Relaxed surfaces of Bi2GeTe4 (R-3m)

Miller indices refer to the conventional cell with roughly a = 4.3 Å, c = 41.7 Å. A slab's termination, or an adsorbate's site, needn't be the most stable one. Unless it was free, the lattice is the bulk crystal's, which may come from another functional.

A (0001) slab (Bi2GeTe4), relaxed in r2SCAN+D4:
7
Lattice="4.3424 0 0 -2.1712 3.7606 0 0 0 25.4253" pbc="T T F"
Te 0 0 7.247
Bi 0 2.507 8.962
Te 2.171 1.254 11.071
Ge 0 0 12.713
Te 0 2.507 14.354
Bi 2.171 1.254 16.463
Te 0 0 18.178
